Relaxed crystal structures

YCu3Ti4O12 (Im-3), relaxed in r2SCAN:
{"group": "Im-3", "cell": {"a": 7.404}, "sites": [["Y", "2a", 0, 0, 0], ["Cu", "6b", 0, 0.5, 0.5], ["Ti", "8c", 0.25, 0.25, 0.25], ["O", "24g", 0, 0.1764, 0.2964]]}

LaCu3Fe4O12 (Im-3), relaxed in r2SCAN+U:
{"group": "Im-3", "cell": {"a": 7.428}, "sites": [["La", "2a", 0, 0, 0], ["Cu", "6b", 0, 0.5, 0.5], ["Fe", "8c", 0.25, 0.25, 0.25], ["O", "24g", 0, 0.1678, 0.3123]]}

Cu3Mn4ThO12 (Im-3), relaxed in r2SCAN:
{"group": "Im-3", "cell": {"a": 7.337}, "sites": [["Cu", "6b", 0, 0.5, 0.5], ["Mn", "8c", 0.25, 0.25, 0.25], ["Th", "2a", 0, 0, 0], ["O", "24g", 0, 0.1777, 0.2984]]}

CaCu3Ru4O12 (Im-3), relaxed in r2SCAN:
{"group": "Im-3", "cell": {"a": 7.411}, "sites": [["Ca", "2a", 0, 0, 0], ["Cu", "6b", 0, 0.5, 0.5], ["Ru", "8c", 0.25, 0.25, 0.25], ["O", "24g", 0, 0.1724, 0.3082]]}

CaCu3Co4O12 (Im-3), relaxed in r2SCAN:
{"group": "Im-3", "cell": {"a": 7.062}, "sites": [["Ca", "2a", 0, 0, 0], ["Cu", "6b", 0, 0.5, 0.5], ["Co", "8c", 0.25, 0.25, 0.25], ["O", "24g", 0, 0.1767, 0.3082]]}

CaCu3Mn4O12 (Im-3), relaxed in r2SCAN:
{"group": "Im-3", "cell": {"a": 7.181}, "sites": [["Ca", "2a", 0, 0, 0], ["Cu", "6b", 0, 0.5, 0.5], ["Mn", "8c", 0.25, 0.25, 0.25], ["O", "24g", 0, 0.1816, 0.3021]]}

SrCu3Ru4O12 (Im-3), relaxed in r2SCAN:
{"group": "Im-3", "cell": {"a": 7.443}, "sites": [["Sr", "2a", 0, 0, 0], ["Cu", "6b", 0, 0.5, 0.5], ["Ru", "8c", 0.25, 0.25, 0.25], ["O", "24g", 0, 0.1751, 0.3113]]}

CaCu3Ti4O12 (Im-3), relaxed in r2SCAN:
{"group": "Im-3", "cell": {"a": 7.387}, "sites": [["Ca", "2a", 0, 0, 0], ["Cu", "6b", 0, 0.5, 0.5], ["Ti", "8c", 0.25, 0.25, 0.25], ["O", "24g", 0, 0.1777, 0.3032]]}

NaCu3Ti4O12 (Im-3), relaxed in r2SCAN:
{"group": "Im-3", "cell": {"a": 7.356}, "sites": [["Na", "2a", 0, 0, 0], ["Cu", "6b", 0, 0.5, 0.5], ["Ti", "8c", 0.25, 0.25, 0.25], ["O", "24g", 0, 0.1773, 0.3097]]}

NaCu3Ru4O12 (Im-3), relaxed in r2SCAN:
{"group": "Im-3", "cell": {"a": 7.38}, "sites": [["Na", "2a", 0, 0, 0], ["Cu", "6b", 0, 0.5, 0.5], ["Ru", "8c", 0.25, 0.25, 0.25], ["O", "24g", 0, 0.1755, 0.3118]]}

YCu3Fe4O12 (Im-3), relaxed in r2SCAN:
{"group": "Im-3", "cell": {"a": 7.282}, "sites": [["Y", "2a", 0, 0, 0], ["Cu", "6b", 0, 0.5, 0.5], ["Fe", "8c", 0.25, 0.25, 0.25], ["O", "24g", 0, 0.1752, 0.301]]}

SrCu3Fe4O12 (Im-3), relaxed in r2SCAN:
{"group": "Im-3", "cell": {"a": 7.28}, "sites": [["Sr", "2a", 0, 0, 0], ["Cu", "6b", 0, 0.5, 0.5], ["Fe", "8c", 0.25, 0.25, 0.25], ["O", "24g", 0, 0.1817, 0.3078]]}
